Relaxed structures: Fm-3m SrO(100) on I-42d CuGaS2(110)

6 cells of SrO(100) on 2 of CuGaS2(110), with [011] along [1-10]; the film is strained by +3.0% and −4.2% in the plane and +0.3% along its normal. The learned potential PET-MAD placed the film on the substrate, for up to three pairs of terminations. DFT then relaxed up to 6 Å on each side of the interface, with the rest of the substrate held and the rest of the film rigid, and the same atoms of each slab alone.

The strained slab of Fm-3m SrO(100) alone (42 O and 42 Sr atoms), relaxed in r2SCAN+rVV10:
84
Lattice="4.3727 6.0972 0 -8.5019 6.0972 0 0 0 28.8" pbc="T T F"
Sr 0.757 1.77 6.695
Sr -2.077 3.803 6.695
Sr 2.943 4.819 6.695
Sr -4.911 5.835 6.695
Sr 0.109 6.851 6.695
Sr -2.725 8.884 6.695
O -1.753 1.26 6.755
O -4.587 3.293 6.755
O 0.433 4.309 6.755
O -7.421 5.325 6.755
O -2.401 6.341 6.755
O -5.235 8.374 6.755
Sr -1.753 1.262 9.244
O 0.757 1.77 9.218
Sr -4.587 3.295 9.244
O -2.077 3.803 9.218
Sr 0.433 4.311 9.244
O 2.943 4.819 9.218
Sr -7.421 5.327 9.244
O -4.911 5.835 9.218
Sr -2.401 6.343 9.244
O 0.109 6.851 9.218
Sr -5.235 8.376 9.244
O -2.725 8.884 9.218
O -1.753 1.263 11.817
Sr 0.757 1.771 11.817
O -4.587 3.295 11.817
Sr -2.076 3.803 11.817
O 0.434 4.311 11.817
Sr 2.944 4.82 11.817
O -7.421 5.328 11.817
Sr -4.91 5.836 11.817
O -2.4 6.344 11.817
Sr 0.11 6.852 11.817
O -5.234 8.376 11.817
Sr -2.724 8.884 11.817
Sr -1.753 1.263 14.4
O 0.757 1.771 14.4
Sr -4.587 3.295 14.4
O -2.076 3.803 14.4
Sr 0.434 4.311 14.4
O 2.944 4.82 14.4
Sr -7.421 5.328 14.4
O -4.91 5.836 14.4
Sr -2.4 6.344 14.4
O 0.11 6.852 14.4
Sr -5.234 8.376 14.4
O -2.724 8.884 14.4
O -1.753 1.263 16.983
Sr 0.757 1.771 16.983
O -4.587 3.295 16.983
Sr -2.076 3.803 16.983
O 0.434 4.311 16.983
Sr 2.944 4.82 16.983
O -7.421 5.328 16.983
Sr -4.91 5.836 16.983
O -2.4 6.344 16.983
Sr 0.11 6.852 16.983
O -5.234 8.376 16.983
Sr -2.724 8.884 16.983
Sr -1.752 1.264 19.566
O 0.756 1.77 19.565
Sr -4.586 3.296 19.566
O -2.079 3.802 19.565
Sr 0.435 4.313 19.566
O 2.942 4.819 19.565
Sr -7.42 5.329 19.566
O -4.912 5.835 19.565
Sr -2.399 6.345 19.566
O 0.108 6.851 19.565
Sr -5.233 8.377 19.566
O -2.726 8.883 19.565
O -1.753 1.257 22.047
O -4.587 3.289 22.047
O 0.433 4.305 22.047
O -7.421 5.321 22.047
O -2.401 6.338 22.047
O -5.235 8.37 22.047
Sr 0.757 1.77 22.121
Sr -2.077 3.803 22.121
Sr 2.943 4.819 22.121
Sr -4.911 5.835 22.121
Sr 0.109 6.851 22.121
Sr -2.725 8.884 22.121
